Relaxed structures from a DFT study of interstitial Na at the intrinsic stacking fault on (111) in GaSb (F-43m)

They can include metastable forms and reference structures, such as a clean host or a free molecule. Learned potentials proposed many of the starting structures, and made any amorphous part.

A guest at one site (Ga96NaSb96, charge +1), relaxed in r2SCAN:
193
Lattice="13.009 -7.5107 0 0 15.0215 0 0 0 28.3559" pbc="T T T"
Sb 10.838 -3.755 2.628
Sb 4.336 -0.028 2.608
Sb 8.675 -0.003 2.628
Sb 13.006 0.001 2.628
Sb 2.143 3.768 2.608
Sb 6.528 3.769 2.608
Sb 10.842 3.756 2.628
Sb 4.336 7.514 2.628
Sb 8.674 7.512 2.628
Sb 13.005 7.508 2.628
Sb 2.167 11.263 2.628
Sb 6.504 11.263 2.628
Ga 4.336 2.503 3.363
Ga 8.672 -5.007 3.512
Ga 13.001 -5.013 3.509
Ga 6.512 -1.256 3.509
Ga 10.843 -1.253 3.512
Ga 8.68 2.498 3.509
Ga 2.168 6.268 3.509
Ga 6.504 6.268 3.509
Ga 10.838 6.257 3.512
Ga 0 10.014 3.512
Ga 4.336 10.017 3.512
Ga 2.16 13.765 3.509
Sb 4.335 2.503 6.022
Sb 12.995 -5.003 6.167
Sb 6.506 -1.267 6.167
Sb 10.842 -1.254 6.169
Sb 8.685 2.508 6.167
Sb 13.008 2.503 6.17
Sb 2.156 6.267 6.167
Sb 6.514 6.267 6.167
Sb 10.837 6.257 6.169
Sb 4.335 10.016 6.169
Sb 8.671 10.013 6.17
Sb 2.164 13.755 6.167
Ga 2.137 1.234 7.036
Ga 6.534 1.234 7.035
Ga 4.335 5.041 7.036
Ga 8.68 -2.507 7.055
Ga 13.006 -2.503 7.06
Ga 10.846 1.245 7.055
Ga 8.673 5.008 7.06
Ga 13 5.004 7.055
Ga 2.17 8.77 7.055
Ga 6.502 8.77 7.055
Ga 10.834 8.756 7.055
Ga 4.335 12.515 7.06
Na 4.336 2.503 8.832
Sb 8.685 -2.53 9.711
Sb 12.998 -2.499 9.715
Sb 10.869 1.253 9.711
Sb 8.681 5.011 9.715
Sb 12.995 4.981 9.711
Sb 2.151 8.786 9.711
Sb 6.519 8.786 9.711
Sb 10.811 8.763 9.711
Sb 4.335 12.506 9.715
Sb 2.043 1.18 9.765
Sb 6.628 1.178 9.765
Sb 4.336 5.15 9.765
Ga 10.848 -3.767 10.624
Ga 6.51 -3.744 10.623
Ga 4.336 -0.032 10.633
Ga 10.833 3.744 10.623
Ga 2.141 3.771 10.633
Ga 6.531 3.77 10.634
Ga 0.013 7.509 10.623
Ga 8.659 7.509 10.623
Ga 2.162 11.278 10.624
Ga 8.793 -0.07 10.664
Ga 12.888 7.441 10.664
Ga 4.336 7.65 10.664
Sb 6.505 -3.753 13.288
Sb 10.842 -3.759 13.288
Sb 4.335 -0.005 13.293
Sb 8.684 -0.008 13.314
Sb 2.162 3.757 13.292
Sb 6.507 3.757 13.293
Sb 10.837 3.752 13.287
Sb 0.002 7.51 13.288
Sb 4.335 7.524 13.314
Sb 8.667 7.51 13.287
Sb 12.995 7.503 13.314
Sb 2.165 11.269 13.288
Ga 8.674 -2.516 14.19
Ga 13.003 -2.502 14.186
Ga 2.166 1.251 14.177
Ga 6.503 1.25 14.177
Ga 10.849 1.253 14.19
Ga 4.334 5.006 14.177
Ga 8.675 5.009 14.185
Ga 13.003 4.996 14.19
Ga 2.159 8.77 14.19
Ga 6.51 8.77 14.19
Ga 10.828 8.764 14.19
Ga 4.334 12.512 14.185
Sb 4.337 -2.504 16.848
Sb 2.168 1.252 16.842
Sb 6.507 1.252 16.842
Sb 0 5.009 16.848
Sb 4.337 5.01 16.842
Sb 8.675 5.009 16.848
Sb 10.838 -6.258 16.852
Sb 8.675 -2.506 16.852
Sb 10.845 1.253 16.852
Sb 2.167 8.766 16.852
Sb 6.507 8.766 16.852
Sb 0 12.516 16.852
Ga 6.506 -3.753 17.737
Ga 10.843 -3.755 17.737
Ga 0 0.001 17.73
Ga 4.338 0.001 17.728
Ga 8.675 0 17.73
Ga 2.17 3.757 17.728
Ga 6.506 3.756 17.728
Ga 10.841 3.756 17.737
Ga 0.002 7.511 17.737
Ga 4.338 7.513 17.73
Ga 8.673 7.511 17.737
Ga 2.169 11.269 17.737
Sb 6.504 -3.755 20.385
Sb 10.841 -3.755 20.385
Sb 0.001 0.001 20.379
Sb 4.336 0.001 20.378
Sb 8.671 0.001 20.379
Sb 2.168 3.755 20.378
Sb 6.504 3.755 20.378
Sb 10.84 3.756 20.385
Sb 0 7.511 20.385
Sb 4.336 7.51 20.379
Sb 8.673 7.511 20.385
Sb 2.169 11.266 20.385
Ga 8.673 -5.007 21.263
Ga 2.169 -1.25 21.26
Ga 6.504 -1.25 21.26
Ga 10.839 -1.25 21.261
Ga 0.001 2.504 21.26
Ga 4.337 2.504 21.259
Ga 8.672 2.504 21.26
Ga 2.169 6.259 21.26
Ga 6.504 6.259 21.26
Ga 10.843 6.261 21.261
Ga 0 10.015 21.263
Ga 4.337 10.012 21.261
Sb 8.673 -5.007 23.916
Sb 2.168 -1.252 23.913
Sb 6.504 -1.252 23.913
Sb 10.837 -1.25 23.912
Sb 0 2.504 23.913
Sb 4.336 2.504 23.913
Sb 8.672 2.504 23.913
Sb 2.168 6.259 23.913
Sb 6.505 6.259 23.913
Sb 10.844 6.261 23.913
Sb 0 10.014 23.915
Sb 4.336 10.011 23.912
Ga 10.842 -6.258 24.794
Ga 8.672 -2.503 24.794
Ga 13.006 -2.501 24.787
Ga 2.168 1.252 24.791
Ga 6.505 1.252 24.791
Ga 10.841 1.253 24.794
Ga 4.337 5.008 24.791
Ga 8.676 5.009 24.787
Ga 2.168 8.762 24.794
Ga 6.505 8.762 24.794
Ga 0.001 12.518 24.794
Ga 4.337 12.515 24.787
Sb 10.841 -6.258 27.448
Sb 8.671 -2.504 27.448
Sb 13.001 -2.5 27.44
Sb 2.166 1.251 27.446
Sb 6.505 1.251 27.446
Sb 10.84 1.252 27.448
Sb 4.336 5.008 27.446
Sb 8.679 5.011 27.44
Sb 2.167 8.762 27.448
Sb 6.504 8.761 27.448
Sb 0 12.518 27.448
Sb 4.336 12.51 27.44
Ga 6.505 -3.757 28.327
Ga 10.84 -3.755 28.327
Ga -0.001 0 28.327
Ga 4.336 -0.009 28.309
Ga 8.673 0 28.327
Ga 2.16 3.76 28.309
Ga 6.512 3.76 28.309
Ga 10.842 3.756 28.327
Ga -0.001 7.512 28.327
Ga 4.336 7.512 28.327
Ga 8.673 7.512 28.327
Ga 2.168 11.265 28.327

A guest at one site (Ga96NaSb96, charge +1), relaxed in r2SCAN:
193
Lattice="13.009 -7.5107 0 0 15.0215 0 0 0 28.3559" pbc="T T T"
Sb 6.504 -3.756 2.625
Sb 10.84 -3.756 2.625
Sb 0.001 0.001 2.62
Sb 4.335 -0.001 2.623
Sb 8.67 0.001 2.62
Sb 2.167 3.755 2.623
Sb 6.504 3.755 2.623
Sb 10.84 3.755 2.625
Sb -0.001 7.51 2.625
Sb 4.335 7.508 2.62
Sb 8.672 7.51 2.624
Sb 2.167 11.266 2.625
Ga 8.672 -5.007 3.504
Ga 2.167 -1.251 3.502
Ga 6.504 -1.251 3.502
Ga 10.837 -1.25 3.498
Ga 0 2.503 3.502
Ga 4.336 2.503 3.498
Ga 8.671 2.503 3.502
Ga 2.169 6.258 3.502
Ga 6.503 6.258 3.502
Ga 10.844 6.261 3.498
Ga 0 10.014 3.504
Ga 4.336 10.01 3.498
Sb 8.671 -5.007 6.161
Sb 13.006 -5.01 6.161
Sb 6.506 -1.252 6.161
Sb 10.831 -1.247 6.154
Sb 4.335 2.503 6.158
Sb 8.673 2.501 6.161
Sb 2.168 6.261 6.161
Sb 6.502 6.261 6.161
Sb 10.848 6.263 6.154
Sb -0.001 10.014 6.161
Sb 4.335 10.004 6.154
Sb 2.164 13.77 6.161
Ga 10.838 -6.258 7.044
Ga 8.672 -2.506 7.044
Ga 13.002 -2.5 7.015
Ga 2.17 1.253 7.038
Ga 6.501 1.253 7.037
Ga 10.842 1.253 7.044
Ga 4.336 5.004 7.037
Ga 8.678 5.011 7.015
Ga 2.165 8.763 7.044
Ga 6.506 8.764 7.044
Ga -0.001 12.516 7.044
Ga 4.335 12.51 7.015
Sb 10.845 -6.253 9.7
Sb 8.664 -2.502 9.7
Sb 12.945 -2.468 9.671
Sb 2.157 1.246 9.702
Sb 6.513 1.245 9.701
Sb 10.834 1.257 9.7
Sb 4.335 5.019 9.701
Sb 8.733 5.043 9.671
Sb 2.164 8.755 9.7
Sb 6.505 8.755 9.7
Sb 4.335 12.445 9.671
Sb 0.006 12.52 9.7
Ga 10.82 -3.758 10.6
Ga 4.336 -0.114 10.561
Ga 8.681 -0.005 10.605
Ga 13 0.019 10.6
Ga 2.069 3.813 10.561
Ga 6.602 3.812 10.561
Ga 10.86 3.753 10.6
Ga 4.335 7.521 10.605
Ga 8.679 7.53 10.6
Ga 12.999 7.506 10.605
Ga 2.155 11.25 10.6
Ga 6.516 11.25 10.6
Na 4.335 2.503 11.798
Sb 10.822 -3.757 13.268
Sb 4.335 -0.088 13.296
Sb 8.676 -0.003 13.27
Sb 13 0.015 13.268
Sb 2.091 3.799 13.296
Sb 6.579 3.799 13.296
Sb 10.857 3.754 13.268
Sb 4.335 7.516 13.27
Sb 8.679 7.526 13.268
Sb 13.003 7.508 13.27
Sb 2.157 11.252 13.268
Sb 6.513 11.252 13.268
Ga 10.844 -6.253 14.176
Ga 8.663 -2.502 14.176
Ga 12.932 -2.461 14.204
Ga 2.158 1.247 14.166
Ga 6.511 1.246 14.166
Ga 10.834 1.257 14.176
Ga 4.334 5.017 14.166
Ga 8.746 5.05 14.204
Ga 2.164 8.755 14.176
Ga 6.505 8.755 14.176
Ga 4.334 12.431 14.204
Ga 0.006 12.519 14.176
Sb 10.842 -6.256 16.839
Sb 8.67 -2.503 16.839
Sb 2.169 1.253 16.831
Sb 6.504 1.253 16.831
Sb 10.84 1.255 16.839
Sb 4.336 5.007 16.831
Sb 2.167 8.761 16.839
Sb 6.506 8.761 16.839
Sb 0.002 12.519 16.839
Sb 13.002 -2.499 16.857
Sb 8.68 5.012 16.857
Sb 4.336 12.51 16.857
Ga 10.834 -3.756 17.733
Ga 0.001 0.001 17.724
Ga 4.337 0.003 17.721
Ga 8.673 0.001 17.724
Ga 13.007 0.008 17.733
Ga 2.17 3.755 17.721
Ga 6.503 3.755 17.721
Ga 10.849 3.755 17.733
Ga 4.337 7.512 17.724
Ga 8.676 7.519 17.733
Ga 2.164 11.261 17.733
Ga 6.51 11.261 17.733
Sb 6.506 -3.757 20.381
Sb 10.839 -3.755 20.381
Sb 0.002 0.001 20.374
Sb 4.336 -0.001 20.371
Sb 8.671 0.001 20.374
Sb 2.168 3.756 20.371
Sb 6.505 3.756 20.371
Sb 10.843 3.755 20.381
Sb -0.001 7.513 20.381
Sb 4.336 7.509 20.374
Sb 8.674 7.513 20.381
Sb 2.167 11.264 20.381
Ga 8.673 -5.007 21.264
Ga 2.169 -1.252 21.256
Ga 6.505 -1.252 21.256
Ga 10.839 -1.25 21.258
Ga 0.001 2.504 21.256
Ga 4.337 2.504 21.253
Ga 8.673 2.504 21.256
Ga 2.168 6.259 21.256
Ga 6.505 6.259 21.256
Ga 10.843 6.26 21.258
Ga 0 10.014 21.264
Ga 4.337 10.012 21.258
Sb 8.673 -5.008 23.915
Sb 2.169 -1.252 23.909
Sb 6.504 -1.252 23.909
Sb 10.84 -1.251 23.91
Sb 0.001 2.504 23.909
Sb 4.336 2.503 23.906
Sb 8.672 2.504 23.909
Sb 2.168 6.258 23.909
Sb 6.505 6.258 23.909
Sb 10.842 6.259 23.91
Sb 0 10.014 23.915
Sb 4.336 10.013 23.91
Ga 10.842 -6.259 24.792
Ga 4.337 -2.504 24.79
Ga 8.672 -2.503 24.792
Ga 2.169 1.252 24.789
Ga 6.504 1.252 24.789
Ga 10.84 1.252 24.792
Ga 0 5.007 24.79
Ga 4.337 5.006 24.789
Ga 8.674 5.007 24.79
Ga 2.169 8.761 24.792
Ga 6.505 8.761 24.792
Ga 0.001 12.518 24.792
Sb 10.841 -6.259 27.445
Sb 4.336 -2.505 27.444
Sb 8.672 -2.504 27.445
Sb 2.169 1.252 27.442
Sb 6.503 1.252 27.442
Sb 10.84 1.251 27.445
Sb -0.001 5.007 27.444
Sb 4.336 5.005 27.442
Sb 8.673 5.007 27.444
Sb 2.168 8.762 27.445
Sb 6.504 8.762 27.445
Sb 0 12.517 27.445
Ga 6.504 -3.756 28.325
Ga 10.841 -3.756 28.325
Ga 0.002 0 28.321
Ga 4.336 -0.001 28.323
Ga 8.671 0 28.321
Ga 2.168 3.755 28.323
Ga 6.505 3.755 28.323
Ga 10.841 3.755 28.325
Ga 0 7.51 28.325
Ga 4.336 7.509 28.321
Ga 8.673 7.51 28.324
Ga 2.168 11.266 28.325

A guest at one site (Ga96NaSb96, charge +1), relaxed in r2SCAN:
193
Lattice="13.009 -7.5107 0 0 15.0215 0 0 0 28.3559" pbc="T T T"
Sb 6.504 -3.755 2.634
Sb 10.84 -3.756 2.634
Sb 4.335 0 2.635
Sb 8.674 -0.001 2.638
Sb 2.167 3.755 2.635
Sb 6.504 3.755 2.635
Sb 10.839 3.754 2.634
Sb 0 7.51 2.634
Sb 4.335 7.512 2.638
Sb 8.671 7.51 2.634
Sb 13.006 7.509 2.638
Sb 2.167 11.266 2.634
Ga 8.672 -5.007 3.513
Ga 2.168 -1.252 3.515
Ga 6.504 -1.252 3.515
Ga 10.842 -1.253 3.515
Ga 0 2.503 3.515
Ga 4.336 2.503 3.515
Ga 8.672 2.503 3.515
Ga 2.168 6.259 3.515
Ga 6.504 6.259 3.515
Ga 10.838 6.258 3.515
Ga 0 10.014 3.513
Ga 4.336 10.017 3.515
Sb 8.672 -5.007 6.167
Sb 2.168 -1.252 6.169
Sb 6.503 -1.252 6.169
Sb 10.841 -1.253 6.168
Sb 0 2.504 6.169
Sb 4.336 2.503 6.17
Sb 8.671 2.504 6.169
Sb 2.167 6.258 6.169
Sb 6.504 6.258 6.169
Sb 10.839 6.258 6.168
Sb -0.001 10.014 6.167
Sb 4.336 10.015 6.168
Ga 10.841 -6.259 7.044
Ga 4.336 -2.503 7.048
Ga 8.672 -2.503 7.044
Ga 2.168 1.252 7.048
Ga 6.504 1.252 7.048
Ga 10.841 1.252 7.044
Ga 0 5.007 7.048
Ga 4.336 5.007 7.048
Ga 8.672 5.007 7.048
Ga 2.168 8.763 7.044
Ga 6.504 8.763 7.044
Ga 0 12.518 7.044
Sb 10.84 -6.259 9.697
Sb 8.671 -2.504 9.697
Sb 13.007 -2.503 9.702
Sb 2.167 1.251 9.703
Sb 6.504 1.251 9.703
Sb 10.839 1.252 9.697
Sb 4.335 5.008 9.703
Sb 8.673 5.008 9.702
Sb 2.167 8.762 9.697
Sb 6.503 8.762 9.697
Sb -0.001 12.518 9.697
Sb 4.335 12.516 9.702
Ga 6.506 -3.757 10.58
Ga 10.838 -3.756 10.58
Ga 4.336 -0.001 10.583
Ga 8.674 -0.001 10.581
Ga 2.166 3.756 10.583
Ga 6.505 3.756 10.583
Ga 10.843 3.755 10.58
Ga -0.001 7.513 10.58
Ga 4.336 7.513 10.581
Ga 8.672 7.513 10.58
Ga 13.007 7.51 10.581
Ga 2.166 11.265 10.58
Sb 10.833 -3.758 13.251
Sb 4.335 -0.002 13.257
Sb 8.677 -0.003 13.254
Sb 13.007 0.007 13.251
Sb 2.165 3.756 13.257
Sb 6.505 3.756 13.257
Sb 10.846 3.753 13.251
Sb 4.335 7.517 13.254
Sb 8.672 7.518 13.251
Sb 13.002 7.508 13.254
Sb 2.161 11.262 13.251
Sb 6.509 11.262 13.251
Ga 10.839 -6.258 14.148
Ga 8.669 -2.504 14.148
Ga 12.999 -2.499 14.12
Ga 2.161 1.249 14.13
Ga 6.507 1.249 14.13
Ga 10.838 1.253 14.148
Ga 4.334 5.012 14.13
Ga 8.679 5.011 14.12
Ga 2.165 8.761 14.148
Ga 6.503 8.761 14.148
Ga -0.001 12.517 14.148
Ga 4.334 12.508 14.12
Sb 10.842 -6.252 16.82
Sb 8.666 -2.504 16.82
Sb 12.931 -2.458 16.791
Sb 2.14 1.236 16.803
Sb 6.532 1.236 16.803
Sb 10.838 1.258 16.82
Sb 4.336 5.04 16.803
Sb 8.749 5.052 16.791
Sb 2.164 8.758 16.82
Sb 6.508 8.758 16.82
Sb 4.336 12.429 16.791
Sb 0.006 12.517 16.82
Ga 10.817 -3.762 17.728
Ga 4.337 -0.135 17.672
Ga 8.692 -0.01 17.727
Ga 13.004 0.026 17.728
Ga 10.865 3.748 17.728
Ga 2.051 3.824 17.672
Ga 6.622 3.824 17.673
Ga 4.336 7.533 17.727
Ga 8.678 7.536 17.728
Ga 12.991 7.501 17.727
Ga 2.149 11.25 17.728
Ga 6.524 11.25 17.728
Na 4.336 2.504 18.6
Sb 10.834 -3.753 20.377
Sb 4.335 -0.035 20.396
Sb 8.676 -0.003 20.375
Sb 13.003 0.004 20.377
Sb 2.137 3.773 20.396
Sb 6.533 3.772 20.396
Sb 10.845 3.758 20.377
Sb 4.335 7.516 20.375
Sb 8.676 7.514 20.377
Sb 13.003 7.508 20.375
Sb 2.166 11.26 20.377
Sb 6.504 11.26 20.377
Ga 8.672 -5.007 21.268
Ga 12.987 -5.018 21.272
Ga 6.523 -1.264 21.272
Ga 10.842 -1.253 21.268
Ga 8.693 2.493 21.272
Ga 2.166 6.282 21.272
Ga 6.505 6.282 21.271
Ga 10.838 6.258 21.268
Ga -0.001 10.014 21.268
Ga 4.336 10.017 21.268
Ga 2.148 13.757 21.272
Ga 4.335 2.504 21.4
Sb 8.672 -5.008 23.919
Sb 13.002 -5.006 23.922
Sb 6.505 -1.258 23.922
Sb 10.839 -1.252 23.918
Sb 8.678 2.505 23.922
Sb 2.163 6.263 23.922
Sb 6.508 6.263 23.922
Sb 10.84 6.259 23.918
Sb -0.001 10.014 23.919
Sb 4.335 10.014 23.918
Sb 2.165 13.763 23.922
Sb 4.335 2.503 24.01
Ga 8.676 -2.506 24.806
Ga 13.006 -2.502 24.806
Ga 2.143 1.237 24.819
Ga 6.529 1.237 24.819
Ga 10.844 1.25 24.806
Ga 4.336 5.036 24.819
Ga 8.675 5.009 24.806
Ga 13.005 5.005 24.806
Ga 2.167 8.767 24.806
Ga 6.504 8.767 24.806
Ga 10.836 8.76 24.806
Ga 4.336 12.515 24.806
Sb 8.673 -2.505 27.457
Sb 13.007 -2.504 27.456
Sb 2.162 1.249 27.467
Sb 6.508 1.249 27.467
Sb 10.841 1.251 27.457
Sb 4.335 5.012 27.467
Sb 8.672 5.007 27.456
Sb 13.007 5.006 27.457
Sb 2.167 8.763 27.457
Sb 6.503 8.763 27.457
Sb 10.839 8.761 27.457
Sb 4.335 12.517 27.456
Ga 6.505 -3.755 28.338
Ga 10.84 -3.757 28.338
Ga 4.336 -0.003 28.34
Ga 8.678 -0.003 28.344
Ga 2.166 3.756 28.339
Ga 6.506 3.756 28.34
Ga 10.84 3.754 28.338
Ga 0 7.511 28.338
Ga 4.336 7.517 28.344
Ga 8.671 7.511 28.338
Ga 13.003 7.507 28.344
Ga 2.167 11.267 28.338

A guest at one site (Ga96NaSb96, charge +1), relaxed in r2SCAN:
193
Lattice="13.009 -7.5107 0 0 15.0215 0 0 0 28.3559" pbc="T T T"
Sb 6.503 -3.755 2.626
Sb 10.841 -3.755 2.626
Sb -0.001 0 2.628
Sb 4.335 0 2.629
Sb 8.672 0 2.628
Sb 2.168 3.755 2.629
Sb 6.503 3.755 2.629
Sb 10.839 3.755 2.626
Sb -0.001 7.51 2.626
Sb 4.335 7.511 2.628
Sb 8.671 7.51 2.626
Sb 2.168 11.267 2.626
Ga 8.672 -5.007 3.501
Ga 2.168 -1.252 3.508
Ga 6.504 -1.252 3.508
Ga 10.841 -1.252 3.507
Ga 0 2.503 3.508
Ga 4.336 2.503 3.51
Ga 8.672 2.503 3.508
Ga 2.168 6.259 3.508
Ga 6.504 6.259 3.508
Ga 10.84 6.258 3.507
Ga -0.001 10.014 3.501
Ga 4.336 10.015 3.507
Sb 13.006 -5.009 6.164
Sb 6.502 -1.255 6.164
Sb 10.84 -1.255 6.163
Sb 4.334 2.501 6.167
Sb 8.671 2.501 6.164
Sb 13.007 2.501 6.155
Sb 2.166 6.257 6.164
Sb 6.502 6.257 6.164
Sb 10.837 6.256 6.163
Sb 4.334 10.013 6.163
Sb 8.67 10.012 6.155
Sb 2.166 13.767 6.164
Ga 8.672 -2.508 7.038
Ga 13.008 -2.506 7.044
Ga 2.165 1.249 7.043
Ga 6.503 1.249 7.043
Ga 10.842 1.25 7.038
Ga 4.334 5.006 7.043
Ga 8.67 5.005 7.044
Ga 13.006 5.002 7.038
Ga 2.164 8.763 7.037
Ga 6.504 8.763 7.037
Ga 10.836 8.761 7.038
Ga 4.334 12.517 7.044
Sb 8.671 -2.514 9.692
Sb 13.005 -2.506 9.702
Sb 2.164 1.248 9.702
Sb 6.502 1.248 9.701
Sb 10.845 1.25 9.692
Sb 4.333 5.005 9.701
Sb 8.67 5.005 9.702
Sb 13.004 4.997 9.692
Sb 2.16 8.764 9.692
Sb 6.507 8.764 9.692
Sb 10.831 8.761 9.692
Sb 4.333 12.514 9.702
Ga 10.839 -3.76 10.586
Ga 4.334 -0.003 10.58
Ga 8.678 -0.008 10.557
Ga 2.165 3.752 10.58
Ga 6.502 3.752 10.58
Ga 10.837 3.75 10.586
Ga 0 7.508 10.586
Ga 4.334 7.517 10.557
Ga 8.668 7.508 10.586
Ga 12.998 7.503 10.557
Ga 2.164 11.265 10.586
Ga 6.503 11.265 10.586
Sb 8.734 -0.039 13.23
Sb 12.944 7.472 13.23
Sb 4.334 7.582 13.23
Sb 10.844 -3.764 13.258
Sb 6.505 -3.75 13.258
Sb 4.334 -0.014 13.261
Sb 10.833 3.747 13.258
Sb 2.156 3.759 13.261
Sb 6.512 3.759 13.261
Sb 0.006 7.507 13.258
Sb 8.662 7.507 13.258
Sb 2.163 11.271 13.258
Ga 2.065 1.192 14.126
Ga 6.602 1.191 14.125
Ga 4.333 5.121 14.125
Ga 8.677 -2.526 14.163
Ga 12.997 -2.501 14.166
Ga 10.859 1.252 14.163
Ga 8.679 5.01 14.166
Ga 12.998 4.985 14.163
Ga 2.152 8.776 14.163
Ga 6.515 8.776 14.163
Ga 10.817 8.763 14.163
Ga 4.333 12.505 14.166
Na 4.335 2.503 15.352
Sb 8.68 -2.519 16.829
Sb 13.005 -2.501 16.831
Sb 10.858 1.253 16.829
Sb 8.677 5.01 16.831
Sb 13.002 4.991 16.829
Sb 2.158 8.777 16.829
Sb 6.514 8.777 16.829
Sb 10.824 8.764 16.829
Sb 4.336 12.513 16.831
Sb 2.093 1.209 16.859
Sb 6.579 1.209 16.858
Sb 4.336 5.093 16.858
Ga 10.847 -3.76 17.732
Ga 6.507 -3.748 17.732
Ga 4.337 -0.01 17.724
Ga 2.16 3.761 17.724
Ga 6.514 3.761 17.723
Ga 10.836 3.751 17.732
Ga 0.008 7.509 17.732
Ga 8.666 7.509 17.732
Ga 2.167 11.274 17.732
Ga 8.747 -0.042 17.759
Ga 12.935 7.468 17.759
Ga 4.337 7.597 17.759
Sb 6.506 -3.754 20.379
Sb 10.841 -3.754 20.379
Sb 4.337 0.005 20.374
Sb 8.68 -0.002 20.397
Sb 2.172 3.755 20.374
Sb 6.502 3.755 20.373
Sb 10.842 3.756 20.379
Sb 0.001 7.514 20.379
Sb 4.337 7.519 20.397
Sb 8.673 7.514 20.379
Sb 13.004 7.509 20.398
Sb 2.168 11.267 20.38
Ga 8.674 -5.005 21.266
Ga 2.172 -1.252 21.261
Ga 6.503 -1.252 21.261
Ga 10.85 -1.254 21.272
Ga 0 2.509 21.261
Ga 4.338 2.506 21.263
Ga 8.675 2.509 21.261
Ga 2.166 6.26 21.261
Ga 6.509 6.26 21.261
Ga 10.834 6.257 21.272
Ga 0.001 10.016 21.266
Ga 4.338 10.025 21.271
Sb 8.674 -5.005 23.916
Sb 10.844 -1.251 23.92
Sb 2.171 -1.248 23.913
Sb 6.505 -1.248 23.913
Sb 0.003 2.506 23.913
Sb 4.338 2.506 23.914
Sb 8.672 2.506 23.913
Sb 2.17 6.26 23.913
Sb 6.505 6.26 23.913
Sb 10.84 6.26 23.92
Sb 0.001 10.017 23.916
Sb 4.338 10.019 23.92
Ga 10.843 -6.256 24.796
Ga 4.338 -2.498 24.799
Ga 8.674 -2.5 24.796
Ga 2.17 1.255 24.797
Ga 6.506 1.255 24.797
Ga 10.842 1.255 24.796
Ga 0.004 5.009 24.799
Ga 4.338 5.01 24.797
Ga 8.672 5.009 24.799
Ga 2.17 8.764 24.796
Ga 6.506 8.764 24.796
Ga 0.003 12.521 24.796
Sb 10.842 -6.257 27.449
Sb 8.673 -2.501 27.449
Sb 2.169 1.254 27.449
Sb 6.505 1.254 27.449
Sb 10.841 1.254 27.449
Sb 4.337 5.009 27.449
Sb 2.169 8.764 27.449
Sb 6.505 8.764 27.449
Sb 0.001 12.52 27.449
Sb 4.337 -2.5 27.45
Sb 0.002 5.008 27.45
Sb 8.672 5.008 27.45
Ga 6.505 -3.753 28.328
Ga 10.842 -3.753 28.329
Ga 0.001 0.002 28.33
Ga 4.337 0.003 28.331
Ga 8.673 0.002 28.33
Ga 2.17 3.757 28.331
Ga 6.505 3.757 28.331
Ga 10.842 3.758 28.328
Ga 0.001 7.512 28.328
Ga 4.337 7.512 28.33
Ga 8.674 7.512 28.328
Ga 2.17 11.268 28.329
